Relaxed structures: Pm-3n Nb3Te(111) on P4mm PbTiO3(100)

2 cells of Nb3Te(111) on 6 of PbTiO3(100), with [10-1] along [010]; the film is strained by +4.9% and −3.6% in the plane and +0.0% along its normal. The learned potential PET-MAD placed the film on the substrate, for up to three pairs of terminations. DFT then relaxed up to 6 Å on each side of the interface, with the rest of the substrate held and the rest of the film rigid, and the same atoms of each slab alone.

The interface (48 Nb, 90 O, 30 Pb, 16 Te and 30 Ti atoms), relaxed in r2SCAN+rVV10:
214
Lattice="7.7907 0 0 0 12.3988 0 0 0 44.8" pbc="T T F"
O 1.945 2.581 7.071
O 5.841 2.581 7.071
Pb 0.01 3.959 7.082
Pb 3.905 3.959 7.082
O 1.945 6.714 7.071
O 5.841 6.714 7.071
Pb 0.01 8.092 7.082
Pb 3.905 8.092 7.082
O 1.945 10.847 7.071
O 5.841 10.847 7.071
Pb 0.01 12.225 7.082
Pb 3.905 12.225 7.082
O 1.941 0.439 8.931
O 5.837 0.439 8.931
Ti 1.952 2.214 8.918
Ti 5.847 2.214 8.918
O 1.941 4.572 8.931
O 5.837 4.572 8.931
Ti 1.952 6.347 8.918
Ti 5.847 6.347 8.918
O 1.941 8.704 8.931
O 5.837 8.704 8.931
Ti 1.952 10.479 8.918
Ti 5.847 10.479 8.918
O 3.893 2.578 8.95
O 7.788 2.578 8.95
O 3.893 6.712 8.95
O 7.788 6.712 8.95
O 3.893 10.844 8.95
O 7.788 10.844 8.95
O 1.944 2.558 10.922
O 5.839 2.558 10.922
Pb 0.008 4.118 10.946
Pb 3.903 4.118 10.946
O 1.944 6.691 10.922
O 5.839 6.691 10.922
Pb 0.008 8.251 10.946
Pb 3.903 8.251 10.946
O 1.944 10.824 10.922
O 5.839 10.824 10.922
Pb 0.008 12.384 10.946
Pb 3.903 12.384 10.946
O 1.948 0.443 12.856
O 5.843 0.443 12.856
Ti 1.948 2.231 12.856
Ti 5.843 2.231 12.856
O 0 2.542 12.856
O 3.895 2.542 12.856
O 1.948 4.576 12.856
O 5.843 4.576 12.856
Ti 1.948 6.364 12.856
Ti 5.843 6.364 12.856
O 0 6.676 12.856
O 3.895 6.676 12.856
O 1.948 8.709 12.856
O 5.843 8.709 12.856
Ti 1.948 10.496 12.856
Ti 5.843 10.496 12.856
O 0 10.808 12.856
O 3.895 10.808 12.856
Pb 0 0.016 14.804
Pb 3.895 0.016 14.804
O 1.948 2.542 14.804
O 5.843 2.542 14.804
Pb 0 4.149 14.804
Pb 3.895 4.149 14.804
O 1.948 6.676 14.804
O 5.843 6.676 14.804
Pb 0 8.282 14.804
Pb 3.895 8.282 14.804
O 1.948 10.808 14.804
O 5.843 10.808 14.804
O 1.948 0.443 16.752
O 5.843 0.443 16.752
Ti 1.948 2.231 16.752
Ti 5.843 2.231 16.752
O 0 2.542 16.752
O 3.895 2.542 16.752
O 1.948 4.576 16.752
O 5.843 4.576 16.752
Ti 1.948 6.364 16.752
Ti 5.843 6.364 16.752
O 0 6.676 16.752
O 3.895 6.676 16.752
O 1.948 8.709 16.752
O 5.843 8.709 16.752
Ti 1.948 10.496 16.752
Ti 5.843 10.496 16.752
O 0 10.808 16.752
O 3.895 10.808 16.752
Pb 0 0.016 18.699
Pb 3.895 0.016 18.699
O 1.948 2.542 18.699
O 5.843 2.542 18.699
Pb 0 4.149 18.699
Pb 3.895 4.149 18.699
O 1.948 6.676 18.699
O 5.843 6.676 18.699
Pb 0 8.282 18.699
Pb 3.895 8.282 18.699
O 1.948 10.808 18.699
O 5.843 10.808 18.699
Ti 5.869 2.195 20.645
O 0.023 2.536 20.627
O 3.916 2.575 20.64
Ti 5.84 6.41 20.604
O 5.816 8.686 20.614
O 0.006 10.77 20.631
O 1.956 0.403 20.655
O 5.849 0.424 20.678
Ti 1.952 2.168 20.654
O 1.976 4.627 20.687
O 5.839 4.623 20.661
Ti 1.95 6.415 20.689
O 3.881 6.731 20.688
O 7.779 6.692 20.659
O 1.938 8.726 20.7
Ti 1.93 10.537 20.665
Ti 5.827 10.485 20.687
O 3.874 10.774 20.663
Pb 3.91 4.079 22.432
Pb 0.08 4.212 22.442
Pb 3.855 8.344 22.515
Pb 7.79 8.336 22.502
O 5.887 2.542 22.562
O 2.029 2.601 22.562
O 1.877 6.738 22.635
O 5.811 6.793 22.557
O 5.849 10.729 22.569
O 1.907 10.706 22.702
Pb 7.654 12.374 22.677
Pb 3.98 12.288 22.758
O 5.79 0.38 24.328
Ti 5.666 6.024 24.273
O 0.165 2.008 24.506
Ti 5.971 2.207 24.49
Ti 1.998 2.739 24.584
O 4.046 2.741 24.57
O 6.325 4.334 24.638
O 1.636 4.607 24.575
O 3.858 6.715 24.596
Ti 1.772 10.352 24.597
Ti 1.922 6.457 24.745
O 7.513 6.665 24.726
O 1.42 8.538 24.661
O 3.833 10.802 24.727
O 0.083 11.101 24.884
Ti 5.883 10.95 25.237
O 2.469 0.841 25.284
O 5.894 8.988 25.678
Nb 7.781 8.115 26.316
Nb 0.736 1.082 26.394
Nb 7.253 5.327 26.377
Nb 4.683 7.197 26.533
Nb 3.282 11.661 26.517
Nb 3.75 2.099 26.553
Te 6.445 2.816 27.337
Te 2.609 9.05 27.322
Nb 5.446 0.124 27.847
Nb 5.716 9.509 27.803
Nb 0.559 11.143 27.75
Nb 1.688 3.337 27.869
Nb 4.554 4.947 27.915
Nb 1.647 6.388 27.895
Te 6.551 6.93 28.725
Te 2.563 0.76 28.801
Nb 7.514 1.224 29.406
Nb 3.657 7.43 29.435
Nb 0.666 9.04 29.415
Nb 3.672 10.57 29.449
Nb 4.529 2.841 29.465
Nb 7.559 4.35 29.49
Te 2.61 4.874 30.187
Te 6.514 11.063 30.16
Nb 5.543 5.372 30.94
Nb 1.621 11.541 30.936
Nb 4.566 0.726 30.971
Nb 1.624 2.279 30.987
Nb 0.652 6.932 30.965
Nb 5.549 8.471 30.981
Te 6.524 2.789 31.712
Te 2.629 8.988 31.712
Nb 3.638 3.273 32.441
Nb 7.533 9.473 32.441
Nb 7.518 0.194 32.471
Nb 0.674 4.834 32.464
Nb 3.623 6.393 32.471
Nb 4.57 11.033 32.464
Te 2.619 0.691 33.23
Te 6.514 6.89 33.23
Nb 5.563 1.218 34.003
Nb 0.642 2.75 34.006
Nb 5.524 4.29 34.038
Nb 1.667 7.418 34.003
Nb 4.537 8.95 34.006
Nb 1.629 10.489 34.038
Te 2.612 4.794 34.572
Te 6.508 10.994 34.572
Nb 0.617 0.585 35.486
Nb 3.567 2.289 35.483
Nb 7.628 5.349 35.466
Nb 4.512 6.785 35.486
Nb 7.462 8.489 35.483
Nb 3.733 11.548 35.466
Te 6.536 2.747 36.38
Te 2.641 8.946 36.38
Nb 1.617 3.396 36.822
Nb 4.36 4.686 36.843
Nb 5.512 9.595 36.822
Nb 0.464 10.885 36.843
Nb 5.687 0.018 36.863
Nb 1.792 6.218 36.863
Te 2.581 0.638 37.748
Te 6.476 6.838 37.748

The strained slab of Pm-3n Nb3Te(111) alone (48 Nb and 16 Te atoms), relaxed in r2SCAN+rVV10:
64
Lattice="7.7907 0 0 0 12.3988 0 0 0 25.6" pbc="T T F"
Nb 0.983 0.997 7.186
Nb 3.729 2.08 7.236
Nb 7.199 5.556 7.189
Nb 4.878 7.196 7.186
Nb 7.624 8.279 7.236
Nb 3.304 11.756 7.189
Te 6.542 2.802 7.655
Te 2.647 9.002 7.655
Nb 4.579 4.98 8.538
Nb 0.684 11.179 8.538
Nb 5.421 0.16 8.559
Nb 1.728 3.311 8.551
Nb 1.526 6.359 8.559
Nb 5.623 9.51 8.551
Te 2.622 0.769 9.496
Te 6.517 6.968 9.495
Nb 7.502 1.254 10.008
Nb 4.599 2.821 10.021
Nb 7.519 4.33 10.043
Nb 3.607 7.454 10.009
Nb 0.704 9.021 10.021
Nb 3.623 10.529 10.043
Te 2.643 4.874 10.812
Te 6.538 11.073 10.812
Nb 4.577 0.728 11.613
Nb 1.61 2.289 11.633
Nb 5.533 5.356 11.587
Nb 0.681 6.927 11.613
Nb 5.505 8.488 11.633
Nb 1.638 11.556 11.587
Te 6.524 2.794 12.348
Te 2.628 8.994 12.348
Nb 7.518 0.2 13.107
Nb 3.637 3.279 13.077
Nb 0.674 4.84 13.1
Nb 3.623 6.399 13.107
Nb 7.533 9.478 13.077
Nb 4.569 11.039 13.1
Te 2.619 0.696 13.867
Te 6.514 6.896 13.867
Nb 5.562 1.224 14.639
Nb 0.642 2.756 14.642
Nb 1.667 7.423 14.639
Nb 4.537 8.955 14.642
Nb 5.524 4.296 14.674
Nb 1.628 10.495 14.674
Te 2.612 4.8 15.208
Te 6.507 10.999 15.208
Nb 0.616 0.591 16.122
Nb 3.566 2.295 16.119
Nb 7.628 5.355 16.102
Nb 4.512 6.79 16.122
Nb 7.462 8.494 16.119
Nb 3.732 11.554 16.102
Te 6.536 2.752 17.016
Te 2.641 8.952 17.016
Nb 5.687 0.024 17.499
Nb 1.616 3.402 17.459
Nb 4.359 4.691 17.479
Nb 1.791 6.223 17.499
Nb 5.512 9.601 17.459
Nb 0.464 10.891 17.479
Te 2.58 0.644 18.384
Te 6.476 6.843 18.384

The interface (48 Nb, 90 O, 30 Pb, 16 Te and 30 Ti atoms), relaxed in r2SCAN+rVV10:
214
Lattice="7.7907 0 0 0 12.3988 0 0 0 44.8" pbc="T T F"
O 0.003 2.51 6.915
O 3.898 2.51 6.915
O 0.003 6.643 6.915
O 3.898 6.643 6.915
O 0.003 10.776 6.915
O 3.898 10.776 6.915
O 1.948 0.468 7.026
O 5.844 0.468 7.026
O 1.948 4.601 7.026
O 5.844 4.601 7.026
O 1.948 8.734 7.026
O 5.844 8.734 7.026
Ti 1.945 2.236 7.104
Ti 5.841 2.236 7.104
Ti 1.945 6.369 7.104
Ti 5.841 6.369 7.104
Ti 1.945 10.502 7.104
Ti 5.841 10.502 7.104
Pb 0 0.076 8.769
Pb 3.895 0.076 8.769
Pb 0 4.209 8.769
Pb 3.895 4.209 8.769
Pb 0 8.342 8.769
Pb 3.895 8.342 8.769
O 1.948 2.512 8.914
O 5.843 2.512 8.914
O 1.948 6.645 8.914
O 5.843 6.645 8.914
O 1.948 10.778 8.914
O 5.843 10.778 8.914
O 1.946 0.462 10.88
O 5.841 0.462 10.88
Ti 1.941 2.227 10.899
Ti 5.837 2.227 10.899
O 0.001 2.549 10.877
O 3.896 2.549 10.877
O 1.946 4.594 10.88
O 5.841 4.594 10.88
Ti 1.941 6.36 10.899
Ti 5.837 6.36 10.899
O 0.001 6.682 10.877
O 3.896 6.682 10.877
O 1.946 8.727 10.88
O 5.841 8.727 10.88
Ti 1.941 10.492 10.899
Ti 5.837 10.492 10.899
O 0.001 10.815 10.877
O 3.896 10.815 10.877
Pb 0 0.016 12.813
Pb 3.895 0.016 12.813
O 1.948 2.542 12.813
O 5.843 2.542 12.813
Pb 0 4.149 12.813
Pb 3.895 4.149 12.813
O 1.948 6.676 12.813
O 5.843 6.676 12.813
Pb 0 8.282 12.813
Pb 3.895 8.282 12.813
O 1.948 10.808 12.813
O 5.843 10.808 12.813
O 1.948 0.443 14.761
O 5.843 0.443 14.761
Ti 1.948 2.231 14.761
Ti 5.843 2.231 14.761
O 0 2.542 14.761
O 3.895 2.542 14.761
O 1.948 4.576 14.761
O 5.843 4.576 14.761
Ti 1.948 6.364 14.761
Ti 5.843 6.364 14.761
O 0 6.676 14.761
O 3.895 6.676 14.761
O 1.948 8.709 14.761
O 5.843 8.709 14.761
Ti 1.948 10.496 14.761
Ti 5.843 10.496 14.761
O 0 10.808 14.761
O 3.895 10.808 14.761
Pb 0 0.016 16.708
Pb 3.895 0.016 16.708
O 1.948 2.542 16.708
O 5.843 2.542 16.708
Pb 0 4.149 16.708
Pb 3.895 4.149 16.708
O 1.948 6.676 16.708
O 5.843 6.676 16.708
Pb 0 8.282 16.708
Pb 3.895 8.282 16.708
O 1.948 10.808 16.708
O 5.843 10.808 16.708
O 1.948 0.443 18.656
O 5.843 0.443 18.656
Ti 1.948 2.231 18.656
Ti 5.843 2.231 18.656
O 0 2.542 18.656
O 3.895 2.542 18.656
O 1.948 4.576 18.656
O 5.843 4.576 18.656
Ti 1.948 6.364 18.656
Ti 5.843 6.364 18.656
O 0 6.676 18.656
O 3.895 6.676 18.656
O 1.948 8.709 18.656
O 5.843 8.709 18.656
Ti 1.948 10.496 18.656
Ti 5.843 10.496 18.656
O 0 10.808 18.656
O 3.895 10.808 18.656
Pb 3.925 8.385 20.528
O 1.96 2.522 20.595
O 5.819 2.554 20.623
Pb 3.929 4.14 20.583
Pb 7.768 4.119 20.562
O 1.93 6.674 20.585
O 5.82 6.74 20.611
Pb 7.736 8.381 20.612
O 1.969 10.81 20.577
O 5.864 10.784 20.602
Pb 0.035 12.38 20.583
Pb 3.854 12.36 20.654
Ti 1.907 6.436 22.386
O 1.898 0.4 22.541
Ti 1.963 2.171 22.529
O 7.776 2.549 22.472
O 1.975 4.617 22.48
O 1.973 8.68 22.508
O 5.756 8.698 22.487
O 3.925 10.725 22.521
O 0.032 10.812 22.508
O 5.941 0.435 22.626
Ti 5.858 2.206 22.582
O 3.896 2.525 22.564
O 5.763 4.741 22.57
O 0.001 6.645 22.59
Ti 5.87 6.566 22.621
O 3.804 6.689 22.638
Ti 5.798 10.492 22.576
Ti 1.944 10.505 22.686
Pb 0.034 4.486 24.116
Pb 3.932 4.296 24.231
Pb 3.719 8.414 24.192
Pb 7.737 0.043 24.281
O 1.779 2.469 24.462
O 5.997 2.699 24.537
O 6.078 10.682 24.516
O 5.668 6.906 24.595
O 2.025 10.567 24.568
O 2.04 5.688 24.997
Pb 0.661 7.817 25.618
Pb 4.245 0.824 25.664
Nb 1.401 2.058 26.335
Nb 6.475 3.193 26.445
Nb 2.806 10.006 26.431
Nb 5.65 10.581 26.394
Nb 5.475 7.698 26.459
Nb 1.763 4.82 26.696
Te 4.579 5.253 27.428
Te 0.592 11.604 27.417
Nb 6.379 1.192 28.044
Nb 3.45 2.628 28.07
Nb 7.476 5.824 28.085
Nb 2.577 7.502 28.054
Nb 7.366 8.836 28.166
Nb 3.582 11.947 28.225
Te 4.561 9.374 28.831
Te 0.591 3.236 28.866
Nb 1.64 0.656 29.645
Nb 5.51 3.698 29.593
Nb 2.601 5.319 29.587
Nb 5.557 6.811 29.64
Nb 1.632 9.937 29.572
Nb 6.474 11.469 29.59
Te 4.53 1.146 30.382
Te 0.672 7.332 30.354
Nb 7.423 1.635 31.093
Nb 2.567 3.213 31.116
Nb 7.426 4.748 31.138
Nb 3.547 7.848 31.085
Nb 6.483 9.385 31.116
Nb 3.539 10.936 31.133
Te 4.531 5.265 31.879
Te 0.636 11.464 31.879
Nb 2.577 1.11 32.631
Nb 5.525 2.67 32.637
Nb 1.645 5.749 32.607
Nb 6.472 7.31 32.631
Nb 1.63 8.869 32.637
Nb 5.54 11.949 32.607
Te 0.626 3.167 33.397
Te 4.521 9.366 33.397
Nb 7.426 0.567 34.205
Nb 3.57 3.694 34.17
Nb 6.44 5.226 34.173
Nb 3.531 6.766 34.205
Nb 7.465 9.894 34.17
Nb 2.544 11.426 34.173
Te 4.515 1.071 34.738
Te 0.619 7.27 34.738
Nb 1.74 1.625 35.633
Nb 1.574 4.765 35.65
Nb 5.635 7.825 35.633
Nb 5.469 10.965 35.65
Nb 6.414 3.061 35.653
Nb 2.519 9.261 35.653
Te 4.543 5.223 36.547
Te 0.648 11.422 36.547
Nb 6.262 0.962 37.01
Nb 3.694 2.494 37.03
Nb 7.414 5.872 36.989
Nb 2.367 7.162 37.01
Nb 7.589 8.694 37.03
Nb 3.519 12.071 36.989
Te 0.588 3.114 37.914
Te 4.483 9.314 37.914

The interface (48 Nb, 90 O, 30 Pb, 16 Te and 30 Ti atoms), relaxed in r2SCAN+rVV10:
214
Lattice="7.7907 0 0 0 12.3988 0 0 0 44.8" pbc="T T F"
O 1.945 2.581 7.293
O 5.841 2.581 7.293
Pb 0.01 3.959 7.304
Pb 3.905 3.959 7.304
O 1.945 6.714 7.293
O 5.841 6.714 7.293
Pb 0.01 8.092 7.304
Pb 3.905 8.092 7.304
O 1.945 10.847 7.293
O 5.841 10.847 7.293
Pb 0.01 12.225 7.304
Pb 3.905 12.225 7.304
Ti 1.952 2.214 9.14
Ti 5.847 2.214 9.14
Ti 1.952 6.347 9.14
Ti 5.847 6.347 9.14
Ti 1.952 10.479 9.14
Ti 5.847 10.479 9.14
O 1.941 0.439 9.153
O 5.837 0.439 9.153
O 3.893 2.578 9.172
O 7.788 2.578 9.172
O 1.941 4.572 9.153
O 5.837 4.572 9.153
O 3.893 6.712 9.172
O 7.788 6.712 9.172
O 1.941 8.704 9.153
O 5.837 8.704 9.153
O 3.893 10.844 9.172
O 7.788 10.844 9.172
O 1.944 2.558 11.145
O 5.839 2.558 11.145
O 1.944 6.691 11.145
O 5.839 6.691 11.145
O 1.944 10.824 11.145
O 5.839 10.824 11.145
Pb 0.008 4.118 11.168
Pb 3.903 4.118 11.168
Pb 0.008 8.251 11.168
Pb 3.903 8.251 11.168
Pb 0.008 12.384 11.168
Pb 3.903 12.384 11.168
O 1.948 0.443 13.079
O 5.843 0.443 13.079
Ti 1.948 2.231 13.079
Ti 5.843 2.231 13.079
O 0 2.542 13.079
O 3.895 2.542 13.079
O 1.948 4.576 13.079
O 5.843 4.576 13.079
Ti 1.948 6.364 13.079
Ti 5.843 6.364 13.079
O 0 6.676 13.079
O 3.895 6.676 13.079
O 1.948 8.709 13.079
O 5.843 8.709 13.079
Ti 1.948 10.496 13.079
Ti 5.843 10.496 13.079
O 0 10.808 13.079
O 3.895 10.808 13.079
Pb 0 0.016 15.026
Pb 3.895 0.016 15.026
O 1.948 2.542 15.026
O 5.843 2.542 15.026
Pb 0 4.149 15.026
Pb 3.895 4.149 15.026
O 1.948 6.676 15.026
O 5.843 6.676 15.026
Pb 0 8.282 15.026
Pb 3.895 8.282 15.026
O 1.948 10.808 15.026
O 5.843 10.808 15.026
O 1.948 0.443 16.974
O 5.843 0.443 16.974
Ti 1.948 2.231 16.974
Ti 5.843 2.231 16.974
O 0 2.542 16.974
O 3.895 2.542 16.974
O 1.948 4.576 16.974
O 5.843 4.576 16.974
Ti 1.948 6.364 16.974
Ti 5.843 6.364 16.974
O 0 6.676 16.974
O 3.895 6.676 16.974
O 1.948 8.709 16.974
O 5.843 8.709 16.974
Ti 1.948 10.496 16.974
Ti 5.843 10.496 16.974
O 0 10.808 16.974
O 3.895 10.808 16.974
Pb 0 0.016 18.922
Pb 3.895 0.016 18.922
O 1.948 2.542 18.922
O 5.843 2.542 18.922
Pb 0 4.149 18.922
Pb 3.895 4.149 18.922
O 1.948 6.676 18.922
O 5.843 6.676 18.922
Pb 0 8.282 18.922
Pb 3.895 8.282 18.922
O 1.948 10.808 18.922
O 5.843 10.808 18.922
O 3.894 10.823 20.743
O 5.805 4.534 20.846
O 1.98 8.717 20.802
Ti 1.967 10.494 20.829
Ti 5.835 10.463 20.79
O 1.974 0.456 20.878
O 5.816 0.483 20.887
Ti 1.908 2.256 20.861
Ti 5.844 2.3 20.879
O 0.006 2.528 20.908
Ti 5.855 6.323 20.855
Ti 1.927 6.418 20.901
O 0.011 6.601 20.853
O 3.922 6.668 20.93
O 5.831 8.665 20.91
O -0.001 10.773 20.924
O 3.858 2.56 20.962
O 2 4.594 21.107
Pb 3.882 0.144 22.566
Pb 7.742 0.038 22.716
Pb 3.908 8.412 22.695
O 5.616 10.796 22.667
Pb 3.682 4.183 22.825
O 1.997 6.978 22.829
Pb 7.726 8.483 22.84
O 2.206 10.78 22.82
O 5.805 2.489 22.91
O 5.955 6.445 22.921
Pb 7.641 4.271 22.976
O 1.977 2.308 23.109
O 0.027 10.5 24.167
O 1.689 4.84 24.286
O 5.768 8.635 24.448
Ti 5.664 10.477 24.502
O 6.102 0.097 24.618
Ti 5.836 1.843 24.695
Ti 1.971 6.53 24.695
Ti 1.805 10.72 24.686
Ti 5.964 6.58 24.773
Ti 2.012 1.975 24.967
O 3.992 6.62 25.041
O 0.163 7.175 25.111
O 3.889 10.741 25.096
O 1.418 0.199 25.236
O 3.931 1.782 25.165
O 6.452 4.812 25.161
O 7.669 2.33 25.302
O 2.081 8.987 25.407
Te 2.781 4.107 26.667
Nb 6.985 3.634 26.864
Nb 0.98 8.024 26.944
Te 6.766 10.328 26.853
Nb 7.774 0.849 26.954
Nb 3.384 9.805 26.987
Nb 3.731 6.869 27.117
Nb 4.694 1.864 27.229
Te 6.524 6.265 27.934
Te 2.701 12.371 27.985
Nb 1.513 2.627 28.598
Nb 1.656 5.771 28.615
Nb 4.655 4.093 28.686
Nb 5.402 8.852 28.698
Nb 0.864 10.292 28.737
Nb 5.668 12.004 28.724
Te 6.585 2.123 29.425
Te 2.674 8.263 29.46
Nb 7.547 7.795 30.146
Nb 0.746 0.037 30.172
Nb 3.621 1.621 30.169
Nb 7.55 4.707 30.166
Nb 4.627 6.224 30.167
Nb 3.695 10.892 30.196
Te 2.64 4.191 30.892
Te 6.574 10.371 30.923
Nb 5.564 0.587 31.693
Nb 0.683 2.138 31.689
Nb 5.561 3.68 31.664
Nb 1.654 6.768 31.707
Nb 4.582 8.323 31.702
Nb 1.676 9.877 31.677
Te 2.659 0.058 32.445
Te 6.555 6.258 32.445
Nb 3.654 2.646 33.199
Nb 0.699 4.214 33.195
Nb 3.676 5.778 33.165
Nb 7.549 8.846 33.199
Nb 4.594 10.413 33.195
Nb 7.571 11.977 33.165
Te 6.543 2.159 33.957
Te 2.648 8.359 33.957
Nb 4.571 0.1 34.745
Nb 1.687 1.63 34.745
Nb 0.675 6.3 34.745
Nb 5.583 7.829 34.745
Nb 5.565 4.755 34.786
Nb 1.669 10.955 34.786
Te 2.649 4.261 35.27
Te 6.544 10.46 35.27
Nb 7.455 0.572 36.214
Nb 4.557 2.283 36.202
Nb 7.673 3.684 36.196
Nb 3.56 6.772 36.214
Nb 0.662 8.483 36.202
Nb 3.778 9.883 36.196
Te 2.68 0.097 37.147
Te 6.575 6.296 37.147
Nb 4.362 4.421 37.537
Nb 0.467 10.62 37.537
Nb 1.912 2.848 37.566
Nb 1.622 5.588 37.553
Nb 5.807 9.048 37.566
Nb 5.517 11.787 37.553

The strained slab of Pm-3n Nb3Te(111) alone (48 Nb and 16 Te atoms), relaxed in r2SCAN+rVV10:
64
Lattice="7.7907 0 0 0 12.3988 0 0 0 25.6" pbc="T T F"
Te 2.727 4.091 7.216
Te 6.623 10.29 7.216
Nb 4.842 1.937 8.075
Nb 7.266 3.465 8.088
Nb 0.947 8.136 8.075
Nb 3.37 9.665 8.088
Nb 7.611 0.654 8.161
Nb 3.716 6.854 8.161
Te 2.682 0.018 8.569
Te 6.577 6.218 8.569
Nb 1.533 2.626 9.45
Nb 4.634 4.072 9.461
Nb 1.702 5.749 9.463
Nb 5.428 8.826 9.45
Nb 0.739 10.271 9.461
Nb 5.598 11.948 9.463
Te 6.537 2.056 10.376
Te 2.642 8.255 10.376
Nb 0.722 0.007 10.947
Nb 3.623 1.576 10.922
Nb 7.514 4.691 10.947
Nb 4.618 6.206 10.947
Nb 7.518 7.775 10.922
Nb 3.618 10.89 10.947
Te 2.644 4.155 11.702
Te 6.539 10.354 11.702
Nb 5.53 0.536 12.532
Nb 0.687 2.101 12.523
Nb 5.541 3.661 12.493
Nb 1.635 6.736 12.532
Nb 4.583 8.301 12.523
Nb 1.645 9.861 12.493
Te 2.64 0.03 13.258
Te 6.536 6.229 13.258
Nb 3.635 2.618 14.012
Nb 0.68 4.185 14.008
Nb 3.657 5.749 13.977
Nb 7.53 8.817 14.012
Nb 4.575 10.385 14.008
Nb 7.552 11.948 13.977
Te 6.524 2.131 14.769
Te 2.629 8.33 14.769
Nb 4.552 0.072 15.557
Nb 1.668 1.601 15.557
Nb 5.546 4.727 15.599
Nb 0.656 6.271 15.557
Nb 5.564 7.801 15.557
Nb 1.65 10.926 15.599
Te 2.63 4.232 16.083
Te 6.526 10.432 16.083
Nb 7.436 0.544 17.027
Nb 4.538 2.255 17.014
Nb 7.654 3.655 17.008
Nb 3.541 6.743 17.027
Nb 0.643 8.454 17.014
Nb 3.759 9.855 17.008
Te 2.661 0.068 17.959
Te 6.556 6.268 17.959
Nb 4.343 4.393 18.349
Nb 0.448 10.592 18.349
Nb 1.893 2.82 18.378
Nb 1.603 5.559 18.366
Nb 5.788 9.019 18.378
Nb 5.499 11.759 18.366
